Relaxed structures: P4/mmm MnPt(101) on P42/m La2Pd2O5(110)

2 cells of MnPt(101) on 1 of La2Pd2O5(110), with [010] along [001]; the film is strained by +2.3% and −0.7% in the plane and −0.9% along its normal. The learned potential PET-MAD placed the film on the substrate, for up to three pairs of terminations. DFT then relaxed up to 6 Å on each side of the interface, with the rest of the substrate held and the rest of the film rigid, and the same atoms of each slab alone.

The interface (20 La, 24 Mn, 50 O, 20 Pd and 24 Pt atoms), relaxed in r2SCAN+rVV10:
138
Lattice="5.6108 0 0 0 9.4439 0 0 0 50.4" pbc="T T F"
O 1.453 3.623 7.361
O 4.158 3.625 7.361
La 5.61 8.304 7.515
Pd 2.804 5.053 7.755
O 1.409 6.567 8.14
O 4.201 6.567 8.136
La 2.806 1.966 8.389
Pd 0 3.375 8.692
O 1.38 9.398 8.889
O 4.235 9.397 8.898
Pd 5.609 6.077 9.54
La 2.805 7.661 9.851
O 1.378 2.851 10.142
O 4.235 2.854 10.142
Pd 2.804 4.278 10.521
La 0.001 0.751 10.812
O 1.435 5.715 10.96
O 4.174 5.717 10.959
O 1.434 8.496 11.93
O 4.178 8.498 11.932
La -0.001 3.983 12.078
Pd 2.805 0.453 12.458
O 1.36 1.863 12.841
O 4.251 1.863 12.841
La 2.805 6.471 13.067
Pd 0 8.094 13.354
O 1.403 4.722 13.807
O 4.208 4.722 13.807
Pd 0 1.349 14.26
La 2.805 2.973 14.548
O 1.36 7.581 14.773
O 4.251 7.581 14.773
Pd 2.805 8.991 15.157
La 0 5.462 15.556
O 1.445 0.966 15.67
O 4.165 0.966 15.67
O 1.445 3.756 16.666
O 4.165 3.756 16.666
La 0 8.704 16.781
Pd 2.805 5.175 17.18
O 1.36 6.585 17.563
O 4.251 6.585 17.563
La 2.805 1.748 17.789
Pd 0 3.372 18.076
O 1.403 0 18.529
O 4.208 0 18.529
Pd 0 6.072 18.982
La 2.805 7.695 19.27
O 1.36 2.859 19.495
O 4.251 2.859 19.495
Pd 2.805 4.269 19.879
La 0 0.74 20.278
O 1.445 5.688 20.392
O 4.165 5.688 20.392
O 1.445 8.478 21.389
O 4.165 8.478 21.389
La 0 3.982 21.503
Pd 2.805 0.453 21.902
O 1.36 1.863 22.285
O 4.251 1.863 22.285
La 2.805 6.471 22.511
Pd 0 8.094 22.798
O 1.403 4.722 23.251
O 4.208 4.722 23.251
Pd 0 1.349 23.704
La 2.805 2.973 23.991
O 1.36 7.581 24.217
O 4.251 7.581 24.217
Pd 2.805 8.991 24.601
La 0 5.475 24.989
O 1.431 0.948 25.118
O 4.179 0.948 25.118
O 1.454 3.787 26.077
O 4.155 3.787 26.077
La 5.61 8.66 26.29
Pd 2.805 5.193 26.643
O 1.371 6.593 27.076
O 4.239 6.593 27.076
La 2.805 1.726 27.157
Pd 5.61 3.424 27.459
O 4.205 -0.001 28.05
O 1.404 9.443 28.05
Pd 5.61 6.047 28.486
O 1.42 2.879 28.797
O 4.189 2.879 28.797
La 2.805 7.623 28.857
Pd 2.805 4.255 29.373
La 5.61 1.126 29.488
O 1.458 5.704 29.846
O 4.151 5.704 29.846
Mn 1.378 5.753 31.792
Mn 4.228 5.753 31.792
Pt 2.803 8.164 32.023
Pt 5.608 8.203 32.022
Pt 2.803 3.325 32.067
Pt 5.608 3.302 32.108
Mn 1.448 0.992 32.21
Mn 4.157 0.993 32.209
Pt 2.803 6.261 34.122
Pt 5.608 6.252 34.121
Mn 1.407 3.951 34.214
Mn 4.199 3.952 34.214
Mn 1.395 8.622 34.242
Mn 4.21 8.622 34.242
Pt 2.803 1.59 34.349
Pt 5.608 1.565 34.339
Pt 5.608 4.552 36.448
Mn 1.401 6.888 36.414
Mn 4.205 6.888 36.414
Mn 1.397 2.195 36.514
Mn 4.208 2.195 36.514
Pt 2.803 4.554 36.45
Pt 2.803 9.249 36.471
Pt 5.608 9.245 36.475
Mn 1.4 0.436 38.682
Mn 4.205 0.436 38.682
Pt 2.803 2.797 38.682
Pt 5.608 2.797 38.682
Mn 1.4 5.158 38.682
Mn 4.205 5.158 38.682
Pt 2.803 7.519 38.682
Pt 5.608 7.519 38.682
Pt 2.803 1.027 40.896
Pt 5.608 1.027 40.896
Mn 1.4 3.388 40.896
Mn 4.205 3.388 40.896
Pt 2.803 5.749 40.896
Pt 5.608 5.749 40.896
Mn 1.4 8.11 40.896
Mn 4.205 8.11 40.896
Mn 1.4 1.618 43.11
Mn 4.205 1.618 43.11
Pt 2.803 3.979 43.11
Pt 5.608 3.979 43.11
Mn 1.4 6.34 43.11
Mn 4.205 6.34 43.11
Pt 2.803 8.701 43.11
Pt 5.608 8.701 43.11

The slab of P42/m La2Pd2O5(110) alone (20 La, 50 O and 20 Pd atoms), relaxed in r2SCAN+rVV10:
90
Lattice="5.6108 0 0 0 9.4439 0 0 0 35.84" pbc="T T F"
O 1.453 3.623 6.749
O 4.158 3.625 6.75
La 5.61 8.304 6.904
Pd 2.804 5.053 7.143
O 1.409 6.567 7.528
O 4.201 6.567 7.524
La 2.806 1.966 7.778
Pd 0 3.375 8.081
O 1.38 9.398 8.277
O 4.235 9.397 8.286
Pd 5.609 6.077 8.928
La 2.805 7.661 9.239
O 1.378 2.851 9.531
O 4.235 2.854 9.531
Pd 2.804 4.278 9.91
La 0.001 0.751 10.2
O 1.435 5.715 10.349
O 4.174 5.717 10.348
O 1.434 8.496 11.319
O 4.178 8.498 11.32
La -0.001 3.983 11.467
Pd 2.805 0.453 11.847
O 1.36 1.863 12.23
O 4.251 1.863 12.23
La 2.805 6.471 12.456
Pd 0 8.094 12.743
O 1.403 4.722 13.196
O 4.208 4.722 13.196
Pd 0 1.349 13.649
La 2.805 2.973 13.936
O 1.36 7.581 14.162
O 4.251 7.581 14.162
Pd 2.805 8.991 14.546
La 0 5.462 14.945
O 1.445 0.966 15.059
O 4.165 0.966 15.059
O 1.445 3.756 16.055
O 4.165 3.756 16.055
La 0 8.704 16.169
Pd 2.805 5.175 16.568
O 1.36 6.585 16.952
O 4.251 6.585 16.952
La 2.805 1.748 17.178
Pd 0 3.372 17.465
O 1.403 0 17.918
O 4.208 0 17.918
Pd 0 6.072 18.371
La 2.805 7.695 18.658
O 1.36 2.859 18.884
O 4.251 2.859 18.884
Pd 2.805 4.269 19.267
La 0 0.74 19.667
O 1.445 5.688 19.781
O 4.165 5.688 19.781
O 1.445 8.478 20.777
O 4.165 8.478 20.777
La 0 3.982 20.891
Pd 2.805 0.453 21.29
O 1.36 1.863 21.674
O 4.251 1.863 21.674
La 2.805 6.471 21.9
Pd 0 8.094 22.187
O 1.403 4.722 22.64
O 4.208 4.722 22.64
Pd 0 1.349 23.093
La 2.805 2.973 23.38
O 1.36 7.581 23.606
O 4.251 7.581 23.606
Pd 2.805 8.991 23.989
La 0 5.47 24.373
O 1.432 0.941 24.523
O 4.179 0.941 24.523
O 1.447 3.737 25.467
O 4.165 3.737 25.467
La 0 8.689 25.682
Pd 2.805 5.173 25.932
O 1.378 6.602 26.312
O 4.232 6.602 26.312
La 2.806 1.764 26.589
Pd 0 3.391 26.876
O 1.381 0.052 27.564
O 4.232 0.051 27.563
Pd 0 6.058 27.752
La 2.806 7.467 28.071
O 1.408 2.881 28.265
O 4.204 2.881 28.265
Pd 2.806 4.364 28.687
La 0.001 1.198 28.931
O 1.467 5.801 29.084
O 4.144 5.8 29.084

The strained slab of P4/mmm MnPt(101) alone (24 Mn and 24 Pt atoms), relaxed in r2SCAN+rVV10:
48
Lattice="5.6108 0 0 0 9.4439 0 0 0 25.6" pbc="T T F"
Mn 1.397 0.996 7.194
Mn 4.202 0.996 7.194
Mn 1.397 5.717 7.194
Mn 4.202 5.717 7.194
Pt 2.8 3.382 7.305
Pt 5.605 3.382 7.305
Pt 2.8 8.104 7.305
Pt 5.605 8.104 7.305
Pt 2.8 1.509 9.473
Pt 5.605 1.509 9.473
Mn 1.397 3.889 9.451
Mn 4.202 3.889 9.451
Pt 2.8 6.231 9.473
Pt 5.605 6.231 9.473
Mn 1.397 8.611 9.451
Mn 4.202 8.611 9.451
Mn 1.397 2.136 11.687
Mn 4.203 2.136 11.687
Pt 2.8 4.494 11.693
Pt 5.606 4.494 11.693
Mn 1.397 6.858 11.687
Mn 4.203 6.858 11.687
Pt 2.8 9.216 11.693
Pt 5.606 9.216 11.693
Mn 1.397 0.394 13.907
Mn 4.203 0.394 13.907
Pt 2.8 2.755 13.907
Pt 5.606 2.755 13.907
Mn 1.397 5.116 13.907
Mn 4.203 5.116 13.907
Pt 2.8 7.477 13.907
Pt 5.606 7.477 13.907
Pt 2.8 0.985 16.121
Pt 5.606 0.985 16.121
Mn 1.397 3.346 16.121
Mn 4.203 3.346 16.121
Pt 2.8 5.707 16.121
Pt 5.606 5.707 16.121
Mn 1.397 8.068 16.121
Mn 4.203 8.068 16.121
Mn 1.397 1.576 18.336
Mn 4.203 1.576 18.336
Pt 2.8 3.937 18.336
Pt 5.606 3.937 18.336
Mn 1.397 6.298 18.336
Mn 4.203 6.298 18.336
Pt 2.8 8.659 18.336
Pt 5.606 8.659 18.336

The interface (20 La, 24 Mn, 50 O, 20 Pd and 24 Pt atoms), relaxed in r2SCAN+rVV10:
138
Lattice="5.6108 0 0 0 9.4439 0 0 0 50.4" pbc="T T F"
La 5.61 5.403 6.974
O 1.379 3.662 7.585
O 4.235 3.664 7.584
Pd 2.806 5.02 8.078
O 1.386 6.418 8.482
O 4.229 6.42 8.48
La 2.805 1.714 8.816
Pd 0 3.331 9.071
O 1.459 0.063 9.494
O 4.153 0.066 9.499
Pd 5.61 6.051 9.962
La 2.808 7.794 10.13
O 1.374 2.885 10.477
O 4.239 2.888 10.476
Pd 2.805 4.304 10.844
La 0.002 0.679 11.141
O 1.433 5.707 11.345
O 4.176 5.708 11.345
O 1.452 8.47 12.342
O 4.162 8.474 12.342
La 5.61 3.951 12.466
Pd 2.805 0.453 12.843
O 1.36 1.863 13.227
O 4.251 1.863 13.227
La 2.805 6.471 13.452
Pd 0 8.094 13.74
O 1.403 4.722 14.193
O 4.208 4.722 14.193
Pd 0 1.349 14.646
La 2.805 2.973 14.933
O 1.36 7.581 15.159
O 4.251 7.581 15.159
Pd 2.805 8.991 15.542
La 0 5.462 15.941
O 1.445 0.966 16.055
O 4.165 0.966 16.055
O 1.445 3.756 17.052
O 4.165 3.756 17.052
La 0 8.704 17.166
Pd 2.805 5.175 17.565
O 1.36 6.585 17.948
O 4.251 6.585 17.948
La 2.805 1.748 18.174
Pd 0 3.372 18.462
O 1.403 0 18.915
O 4.208 0 18.915
Pd 0 6.072 19.368
La 2.805 7.695 19.655
O 1.36 2.859 19.881
O 4.251 2.859 19.881
Pd 2.805 4.269 20.264
La 0 0.74 20.663
O 1.445 5.688 20.777
O 4.165 5.688 20.777
O 1.445 8.478 21.774
O 4.165 8.478 21.774
La 0 3.982 21.888
Pd 2.805 0.453 22.287
O 1.36 1.863 22.671
O 4.251 1.863 22.671
La 2.805 6.471 22.896
Pd 0 8.094 23.183
O 1.403 4.722 23.636
O 4.208 4.722 23.636
Pd 0 1.349 24.09
La 2.805 2.973 24.377
O 1.36 7.581 24.603
O 4.251 7.581 24.603
Pd 2.805 8.991 24.986
La 0 5.474 25.37
O 1.431 0.948 25.504
O 4.179 0.948 25.504
O 1.454 3.787 26.464
O 4.156 3.787 26.464
La 0 8.659 26.669
Pd 2.805 5.192 27.03
La 2.805 1.725 27.54
O 1.371 6.593 27.462
O 4.239 6.593 27.462
Pd -0.001 3.424 27.845
O 1.404 9.442 28.434
O 4.206 9.442 28.434
Pd 5.61 6.047 28.871
O 1.421 2.879 29.182
O 4.189 2.879 29.182
La 2.805 7.623 29.237
Pd 2.805 4.254 29.758
La 0 1.125 29.869
O 1.458 5.703 30.23
O 4.151 5.703 30.23
Mn 1.376 5.753 32.175
Mn 4.227 5.752 32.176
Pt 2.801 3.323 32.45
Pt 2.801 8.162 32.407
Pt 5.606 8.202 32.406
Pt 5.606 3.301 32.491
Mn 1.446 0.991 32.592
Mn 4.155 0.991 32.591
Pt 2.801 6.26 34.505
Pt 5.606 6.251 34.504
Mn 1.405 3.951 34.597
Mn 4.197 3.951 34.597
Mn 1.393 8.621 34.625
Mn 4.208 8.621 34.625
Pt 2.801 1.59 34.731
Pt 5.606 1.564 34.722
Pt 2.801 4.553 36.833
Pt 5.606 4.551 36.83
Mn 1.399 6.887 36.796
Mn 4.203 6.887 36.796
Mn 1.395 2.194 36.896
Mn 4.207 2.194 36.896
Pt 2.801 9.248 36.854
Pt 5.606 9.244 36.858
Mn 1.398 0.435 39.064
Mn 4.203 0.435 39.064
Pt 2.801 2.796 39.064
Pt 5.606 2.796 39.064
Mn 1.398 5.157 39.064
Mn 4.203 5.157 39.064
Pt 2.801 7.518 39.064
Pt 5.606 7.518 39.064
Pt 2.801 1.026 41.279
Pt 5.606 1.026 41.279
Mn 1.398 3.387 41.279
Mn 4.203 3.387 41.279
Pt 2.801 5.748 41.279
Pt 5.606 5.748 41.279
Mn 1.398 8.109 41.279
Mn 4.203 8.109 41.279
Mn 1.398 1.617 43.493
Mn 4.203 1.617 43.493
Pt 2.801 3.978 43.493
Pt 5.606 3.978 43.493
Mn 1.398 6.339 43.493
Mn 4.203 6.339 43.493
Pt 2.801 8.7 43.493
Pt 5.606 8.7 43.493
